Relaxed structures: amorphous La40Zr37Hf23 oxide

A learned potential made each cell by melting and quenching, and DFT then relaxed it at 0 K.

A cell of the glass, with its volume free (Hf8La14O63Zr13), relaxed in r2SCAN+rVV10:
98
Lattice="11.142 0 0 0 11.142 0 0 0 11.142" pbc="T T T"
O 4.227 4.067 0.118
O 2.563 7.924 0.331
O 5.985 0.818 0.413
O 2.559 1.856 0.405
Hf 7.997 1.58 0.587
O 10.026 1.411 1.023
O 1.779 4.646 1.02
Hf 7.639 8.482 0.962
O 9.626 8.705 1.207
O 5.654 8.943 1.447
O 4.512 6.571 1.486
O 7.926 10.726 1.617
La 7.301 5.01 1.769
Zr 10.307 10.69 1.764
Hf 2.465 6.436 1.927
O 1.144 10.614 1.866
La 10.768 3.539 2.044
O 0.528 6.912 1.952
Zr 5.839 10.857 2.143
O 8.354 2.863 2.208
La 3.606 3.082 2.343
O 7.476 7.365 2.676
O 3.975 0.368 2.788
O 9.342 5.176 3.097
O 1.442 2.518 3.225
O 5.655 4.301 3.184
La 9.842 7.467 3.349
O 6.434 1.34 3.416
O 9.621 0.536 3.503
O 2.768 5.317 3.596
O 2.829 7.829 3.551
La 5.286 7.459 3.727
O 10.87 9.588 3.729
Zr 8.282 1.942 4.034
La 2 10.04 4.021
O 5.759 9.968 4.168
O 10.245 2.944 4.461
O 3.985 2.641 4.59
Zr 4.813 0.714 4.727
Zr 1.004 2.51 5.116
Hf 1.937 6.536 5.062
Zr 5.612 3.845 5.16
O 11.068 6.592 5.157
Hf 9.932 10.633 5.246
O 7.621 3.353 5.441
O 6.018 5.845 5.381
O 9.025 8.819 5.491
O 0.516 0.534 5.61
O 8.275 0.579 5.671
La 9.576 4.786 5.705
O 1.296 4.488 5.772
O 1.653 8.499 5.875
O 3.384 11.135 5.885
O 5.643 1.71 6.302
O 4.966 8.112 6.278
La 6.897 9.38 6.401
O 3.039 6.285 6.728
O 2.227 2.323 6.882
O 4.688 4.313 6.998
La 10.762 7.995 7.187
O 10.423 2.908 7.302
Zr 5.364 6.37 7.341
Zr 2.61 4.355 7.373
La 7.819 1.938 7.62
O 7.271 7.163 7.618
O 10.084 10.414 7.558
Zr 3.961 1.293 7.67
La 3.138 8.971 7.711
O 10.017 5.876 7.789
O 4.932 10.599 7.94
La 0.435 1.022 8.177
O 7.467 10.699 8.159
O 8.411 4.099 8.637
O 2.522 0.263 8.733
O 3.514 3.099 8.931
O 1.411 4.867 8.925
O 1.16 8.415 8.857
O 5.702 1.747 8.959
Hf 10.47 4.222 8.981
O 6.163 5.323 9.066
O 4.444 7.361 9.072
Hf 8.137 6.155 9.19
O 9.34 8.054 9.302
Zr 9.118 10.091 9.407
Zr 5.98 10.9 9.67
O 8.485 1.005 9.887
Zr 5.511 3.632 9.872
O 0.342 2.73 9.968
O 7.31 9.525 10.378
Zr 2.223 3.503 10.523
O 9.856 5.461 10.488
O 4.363 9.834 10.473
O 10.795 10.381 10.55
La 0.118 7.537 10.774
O 7.338 6.808 11.037
Hf 4.485 7.865 11.013
O 7.071 3.327 11.116
La 2.238 10.776 11.069

A cell of the glass, with its volume free (Hf8La14O63Zr13), relaxed in r2SCAN+rVV10:
98
Lattice="11.1066 0 0 0 11.1066 0 0 0 11.1066" pbc="T T T"
O 4.66 0.183 0.148
O 10.127 6.025 0.124
O 2.039 0.141 0.217
O 10.327 0.13 0.21
O 4.322 3.45 0.363
La 6.213 7.634 0.705
O 7.25 4.151 1.032
O 1.699 6.813 1.029
La 2.663 9.015 1.023
O 1.917 2.581 1.154
Zr 10.085 9.313 1.27
O 7.352 1.039 1.516
Zr 0.599 1.067 1.488
Zr 10.086 4.405 1.451
O 9.982 2.35 1.72
La 3.011 4.947 1.694
Zr 5.61 0.206 2.03
O 4.258 7.484 2.164
O 0.785 9.943 2.201
O 0.592 4.691 2.431
O 4.616 1.897 2.497
O 6.321 9.304 2.472
O 9.861 7.71 2.565
O 3.803 10.229 2.745
O 8.923 10.074 2.848
Zr 6.975 4.678 2.906
O 7.103 6.709 2.956
O 9.002 4.647 3.193
O 0.54 1.152 3.472
La 8.652 1.18 3.551
O 4.97 4.47 3.564
Hf 8.171 8.331 3.634
La 0.653 6.947 3.811
Zr 4.703 8.637 3.775
O 6.198 0.606 4.058
O 2.432 5.198 4.074
O 2.518 8.344 4.248
O 7.117 3.142 4.324
Hf 5.076 2.361 4.366
La 1.921 10.612 4.384
La 1.089 3.157 4.519
O 3.112 1.841 4.867
O 6.7 8.902 4.982
O 4.795 7.088 5.24
Hf 3.934 5.345 5.26
O 0.022 5.209 5.353
O 8.943 7.412 5.358
O 10.093 2.177 5.479
O 10.56 9.838 5.545
O 4.297 10.025 5.534
La 9.013 4.265 5.63
O 8.281 0.22 5.913
Zr 6.339 10.738 5.925
O 4.661 3.699 6.107
O 0.81 7.55 6.315
Hf 10.196 0.453 6.64
O 5.627 1.465 6.606
O 1.204 0.22 6.805
La 6.593 7.265 6.817
Zr 10.087 8.317 6.824
O 2.846 5.893 6.95
O 7.213 4.808 7.029
La 3.095 8.568 6.966
O 1.45 3.459 7.056
Hf 0.814 5.611 7.185
La 3.087 1.644 7.26
Zr 6.012 3.245 7.683
O 10.24 4.395 7.745
O 6.358 9.718 7.698
O 4.717 7.346 8.095
O 8.387 7.786 8.128
O 9.851 9.975 8.144
O 10.784 6.897 8.445
O 10.426 1.47 8.479
O 3.438 10.504 8.498
O 4.792 4.454 8.705
Hf 0.353 3.146 8.882
Hf 3.541 6.077 9.051
O 4.72 1.814 9.167
O 1.552 5.119 9.303
La 8.844 5.515 9.289
O 2.347 7.734 9.337
Zr 7.988 9.462 9.286
Zr 5.291 10.874 9.284
O 7.393 0.297 9.389
O 1.933 1.972 9.437
O 7.211 3.371 9.383
La 0.845 10.715 9.363
O 6.871 6.103 10.186
O 6.058 9.214 10.212
O 10.227 3.556 10.449
Zr 0.678 6.885 10.364
Zr 5.838 4.405 10.562
La 8.561 1.761 10.775
O 0.35 8.826 10.813
O 4.355 5.982 10.903
Hf 3.338 1.78 10.953
O 8.56 8.798 11.081

A cell of the glass, with its volume free (Hf8La14O63Zr13), relaxed in r2SCAN+rVV10:
98
Lattice="11.2393 0 0 0 11.2393 0 0 0 11.2393" pbc="T T T"
O 3.818 9.696 0.029
Zr 1.343 3.367 0.148
O 1.84 5.495 0.408
O 6.385 10.24 0.532
O 2.447 1.225 0.635
La 11.192 10.721 0.565
O 7.298 1.582 0.662
O 10.766 4.029 0.727
O 7.139 4.607 0.721
O 1.008 8.704 1.112
La 5.284 2.817 1.188
O 6.143 7.401 1.19
La 10.884 6.535 1.338
O 3.467 7.476 1.358
Zr 5.031 9.067 1.56
O 8.482 7.093 1.788
O 9.133 10.181 1.809
O 2.268 3.404 2.042
O 4.895 5.138 2.159
Hf 2.836 5.469 2.267
Hf 6.906 5.728 2.266
La 7.549 0.495 2.612
Hf 2.456 1.409 2.722
O 1.029 11.151 2.743
O 3.94 10.159 2.936
O 1.335 6.516 3.014
Hf 8.666 8.652 3.011
O 10.536 8.083 3.143
O 4.333 1.879 3.204
O 6.905 2.778 3.161
O 6.587 9.419 3.158
La 1.857 8.828 3.353
O 9.435 1.627 3.611
O 8.275 5.221 3.582
Hf 8.683 3.376 4.242
O 4.424 7.7 4.282
O 2.886 4.95 4.385
O 1.619 1.984 4.467
Zr 5.081 9.646 4.644
Zr 5.641 2.485 4.774
La 11.054 0.405 5.028
O 5.474 4.47 4.992
O 8.639 8.683 4.997
O 5.832 0.36 5.064
O 10.168 4.2 5.286
O 0.625 9.289 5.304
La 10.504 7.213 5.369
Zr 2.506 3.425 5.631
Zr 4.368 6.056 5.566
O 7.509 2.718 5.733
O 3.402 10.35 5.721
O 4.067 2.142 6.202
O 8.991 0.407 6.482
O 5.754 9.519 6.675
O 5.908 6.704 6.788
O 3.274 7.431 6.921
Zr 4.514 0.161 7.007
O 1.099 3.468 7.033
O 3.578 4.663 7.004
O 0.435 6.148 7.04
La 8.195 9.656 7.1
O 0.704 0.311 7.198
O 9.119 6.312 7.178
Hf 10.354 4.434 7.251
Hf 8.212 1.937 7.525
La 1.461 9.383 7.485
O 10.311 8.658 7.65
O 10.23 2.428 7.839
O 8.373 4.013 7.92
O 6.251 1.08 7.977
Zr 4.804 8.162 8.016
Zr 7.313 5.866 8.088
O 2.963 1.075 8.43
Hf 0.836 1.874 8.457
La 2.066 5.605 8.552
O 4.032 10.029 8.57
La 4.481 3.043 8.715
Zr 10.349 7.092 8.958
O 6.07 4.647 9.079
O 10.842 5.028 9.224
O 6.366 7.542 9.18
O 1.094 7.588 9.377
O 7.888 10.186 9.401
O 8.244 1.788 9.541
O 2.006 3.349 9.456
O 3.68 7.261 9.602
O 8.51 6.251 9.769
O 1.545 10.146 10.074
Zr 6.856 0.477 10.223
Zr 3.215 0.115 10.262
O 4.949 1.24 10.434
O 0.231 1.662 10.389
La 8.946 3.796 10.494
O 10.13 8.116 10.75
La 5.107 5.954 10.843
O 4.094 3.931 10.855
Zr 2.333 8.27 10.917
La 7.866 8.391 10.901

A cell of the glass, with its volume free (Hf8La14O63Zr13), relaxed in r2SCAN+rVV10:
98
Lattice="11.2671 0 0 0 11.2671 0 0 0 11.2671" pbc="T T T"
O 7.751 0.754 0.018
Zr 3.908 0.908 0.02
O 0.341 9.795 0.256
Zr 6.451 7.116 0.508
O 6.14 9.147 0.525
La 10.014 1.463 0.643
La 6.626 2.976 0.565
O 1.512 5.963 0.69
O 3.562 9.999 0.818
O 8.73 3.372 1.049
O 5.84 5.172 1.027
O 0.261 3.25 1.173
O 5.492 1.09 1.356
Hf 1.626 10.671 1.47
Zr 7.15 10.777 1.523
O 8.743 9.519 1.604
O 8.082 6.998 1.739
O 3.022 0.973 2.18
O 10.769 7.377 2.183
O 0.205 0.58 2.416
O 3.305 4.655 2.377
O 4.969 7.237 2.399
La 9.303 4.987 2.489
O 8.477 0.703 2.625
O 2.14 9.181 2.808
Zr 4.299 9.045 2.871
La 1.573 2.758 3.018
La 1.545 6.551 3
O 5.629 10.523 3.023
Zr 5.233 5.212 3.078
Hf 9.236 8.234 3.09
O 5.631 3.134 3.212
Zr 4.818 1.316 3.414
O 0.322 4.738 3.464
O 7.123 5.344 3.938
Hf 9.967 0.779 3.99
O 10.147 9.828 4.099
O 9.528 2.771 4.231
O 9.597 6.427 4.466
O 3.299 2.277 4.67
O 7.901 8.373 4.685
O 3.964 8.768 4.819
O 4.378 5.603 4.891
O 0.572 1.265 4.976
La 1.272 9.71 4.997
O 5.735 0.936 5.132
Hf 7.835 6.359 5.522
O 1.073 7.517 5.531
O 8.884 0.332 5.615
La 10.745 4.369 5.59
La 7.538 2.43 5.764
Hf 3.963 3.859 5.82
O 2.042 4.506 5.872
Zr 8.966 9.596 5.961
O 2.811 10.98 6.152
Hf 1.946 1.465 6.471
O 8.544 4.729 6.482
O 5.818 3.723 6.598
La 4.051 7.245 6.684
O 10.847 9.495 6.694
O 6.388 6.866 6.877
La 4.978 10.957 6.959
O 8.961 7.599 7.188
O 7.337 9.925 7.198
O 3.611 2.212 7.327
O 0.729 3.027 7.358
Zr 0.079 7.566 7.39
O 9.003 2.184 7.714
O 11.018 5.543 7.744
O 3.865 4.788 7.829
O 6.218 1.421 7.903
Hf 1.786 4.865 7.907
O 2.013 6.856 7.942
O 1.014 0.52 8.021
Hf 7.227 8.134 8.328
O 5.245 8.763 8.409
Zr 10.744 1.916 8.505
Zr 5.224 3.071 8.479
La 8.702 4.858 8.91
La 7.882 0.193 9.068
O 0.003 8.553 9.163
O 2.678 9.549 9.284
O 6.808 3.702 9.55
O 8.264 9.284 9.648
Zr 0.899 10.357 9.562
O 10.282 0.35 9.747
O 1.815 4.279 9.815
O 10.372 3.242 9.921
O 7.355 6.794 9.94
O 4.954 11.167 9.935
Zr 4.351 9.17 10.279
O 4.355 2.753 10.495
O 9.96 5.836 10.78
O 4.551 7.193 10.771
O 1.881 0.545 10.971
Zr 0.259 4.647 11.048
La 9.847 8.178 11.077
La 3.548 5.17 11.244

A cell of the glass, with its volume free (Hf8La14O63Zr13), relaxed in r2SCAN+rVV10:
98
Lattice="11.2105 0 0 0 11.2105 0 0 0 11.2105" pbc="T T T"
O 6.956 4.462 0.073
O 10.063 1.412 0.363
Zr 8.415 3.071 0.388
La 0.43 5.32 0.377
O 2.654 6.184 0.52
Zr 3.61 1.894 1.073
Hf 0.776 9.265 1.242
La 8.844 7.75 1.307
La 5.709 10.044 1.341
La 4.763 5.198 1.372
O 7.854 0.097 1.672
O 0.109 7.524 1.943
O 2.175 0.7 2.044
O 0.936 3.605 1.966
O 8.793 3.169 2.333
La 11.044 1.607 2.366
O 2.501 9.263 2.443
O 10.767 10.359 2.392
O 4.785 1.053 2.649
O 3.568 3.354 2.593
O 9.322 5.84 2.707
O 4.722 7.2 2.681
O 7.257 8.824 2.953
O 6.168 3.939 3.066
O 1.884 5.863 3.21
Hf 2.848 7.57 3.484
Zr 3.261 11.044 3.543
Zr 7.973 4.566 3.678
Hf 1.86 3.921 3.775
Hf 11.034 6.422 3.795
La 7.805 0.053 3.865
O 4.921 9.892 3.939
Zr 5.934 7.973 4.218
O 9.778 1.18 4.289
Hf 4.933 2.774 4.278
O 11.165 4.564 4.584
O 7.035 6.28 4.592
O 1.153 7.878 4.637
La 10.887 9.813 4.699
O 1.139 2.237 4.763
O 9.827 7.6 4.777
O 1.894 10.504 4.943
O 3.471 4.036 5.009
O 3.714 1.184 5.138
O 6.404 1.412 5.118
O 3.883 7.598 5.173
O 8.586 3.642 5.355
Zr 10.436 2.644 5.675
O 8.754 10.021 5.724
O 5.866 3.771 5.857
O 6.282 8.582 6.163
Zr 1.977 0.928 6.342
O 11.178 0.54 6.534
La 4.477 5.609 6.495
La 8.366 7.366 6.524
La 5.268 10.704 6.461
Zr 7.282 2.537 6.696
O 2.031 5.949 6.763
La 2.052 8.368 6.903
O 9.202 1.832 7.156
O 11.004 3.704 7.329
O 2.983 10.608 7.321
Zr 9.437 10.831 7.459
O 7.088 0.613 7.581
O 11.099 9.354 7.628
O 10.211 6.607 7.831
O 1.83 1.989 8.038
Zr 0.63 5.409 7.973
O 6.659 6.103 8.136
O 3.821 7.842 8.386
O 4.196 4.576 8.54
O 8.636 8.87 8.451
O 4.356 1.694 8.566
O 6.742 3.087 8.607
O 5.429 10.433 8.843
O 9.706 0.162 9.339
La 10.922 2.216 9.259
Hf 3.06 3.074 9.32
O 1.141 7.112 9.274
Hf 10.429 8.113 9.251
La 6.221 8.308 9.266
Zr 6.095 1.128 9.357
Hf 5.987 4.826 9.476
O 1.353 4.266 9.568
La 3.182 10.821 9.67
Zr 3.14 7.488 10.297
O 5.136 6.409 10.511
O 7.618 1.418 10.646
O 9.906 3.874 10.601
O 2.27 1.676 10.682
O 9.821 6.802 10.704
O 1.831 9.169 10.757
O 4.434 8.959 10.932
O 4.282 3.441 10.993
O 4.848 0.635 11.147
O 7.471 9.289 11.147
O 10.321 9.355 11.13
Zr 8.928 10.961 11.191

A cell of the glass, with its volume free (Hf8La14O63Zr13), relaxed in r2SCAN+rVV10:
98
Lattice="11.1884 0 0 0 11.1884 0 0 0 11.1884" pbc="T T T"
O 9.473 5.54 0.061
O 2.183 1.301 0.326
O 0.954 6.397 0.471
O 8.685 8.873 0.461
O 2.004 9.169 0.514
Hf 11.145 4.608 0.823
La 6.974 5.078 0.826
Zr 9.056 10.895 0.989
O 11.03 0.118 1.225
O 10.419 2.779 1.196
O 4.43 10.597 1.15
O 3.677 7.512 1.421
O 4.974 1.987 1.601
O 8.288 1.433 1.718
O 1.677 3.729 1.716
O 4.664 4.979 1.803
Hf 0.922 1.741 1.926
O 10.756 7.98 1.862
Hf 1.626 7.832 1.952
O 7.343 3.729 2.728
O 10.23 4.963 2.705
O 6.777 6.735 2.654
Hf 6.507 1.8 2.801
Zr 4.804 6.666 2.881
O 9.169 10.1 2.947
Zr 9.336 3.052 2.99
La 3.598 3.447 3.229
La 8.898 7.647 3.17
O 6.52 11.007 3.163
O 2.344 1.261 3.276
O 1.93 9.303 3.328
O 2.217 6.526 3.513
La 3.977 10.64 3.504
O 11.012 2.137 3.748
O 4.576 8.295 4.266
O 5.405 2.335 4.415
O 8.165 1.713 4.453
Zr 8.04 10.838 4.51
O 4.528 5.498 4.622
La 0.217 9.535 4.777
O 9.147 3.995 4.948
La 0.146 5.057 4.947
O 10.531 7.342 4.957
O 2.187 3.619 5.099
O 8.489 8.954 5.175
Hf 3.057 7.274 5.266
La 6.696 4.556 5.476
La 1.431 1.503 5.649
O 3.375 0.318 5.703
O 6.405 10.638 5.733
O 10.04 0.306 5.89
O 7.86 6.557 6.136
La 6.219 8.398 6.127
O 2.016 8.687 6.089
Zr 9.158 2.33 6.238
O 1.9 5.945 6.395
La 5.209 1.075 6.759
O 10.948 3.197 6.757
Zr 3.161 4.351 6.831
Zr 9.396 7.719 6.784
O 4.303 7.11 6.897
O 4.971 3.45 6.971
O 10.896 9.181 7.076
O 7.704 3.314 7.162
O 8.269 0.845 7.68
O 2.248 2.795 7.656
O 10.488 6.285 7.654
Hf 9.88 10.756 7.914
O 8.476 9.265 7.989
O 6.39 5.449 8.134
La 1.412 7.584 8.121
O 0.463 0.727 8.261
O 5.981 8.653 8.357
Zr 0.419 2.749 8.685
La 8.688 5.019 8.736
O 3.625 5.105 8.655
Zr 5.044 6.884 8.893
O 5.829 1.598 9.084
O 9.625 2.741 9.098
Zr 5.456 3.744 9.069
Zr 7.892 1.519 9.565
O 8.507 7.269 9.657
O 3.264 7.564 9.698
O 11.182 8.563 9.786
Hf 7.423 9.004 9.84
O 3.531 10.693 9.874
O 9.674 0.018 9.962
O 0.806 4.074 10.149
O 7.265 3.481 10.177
O 4.041 3.053 10.378
O 5.369 5.452 10.447
La 1.022 10.729 10.406
O 7.313 10.981 10.645
O 5.825 8.134 10.749
Zr 4.151 1.107 11.036
La 3.068 5.129 11.048
Hf 10.117 7.527 11.051
Zr 3.986 9.059 11.111
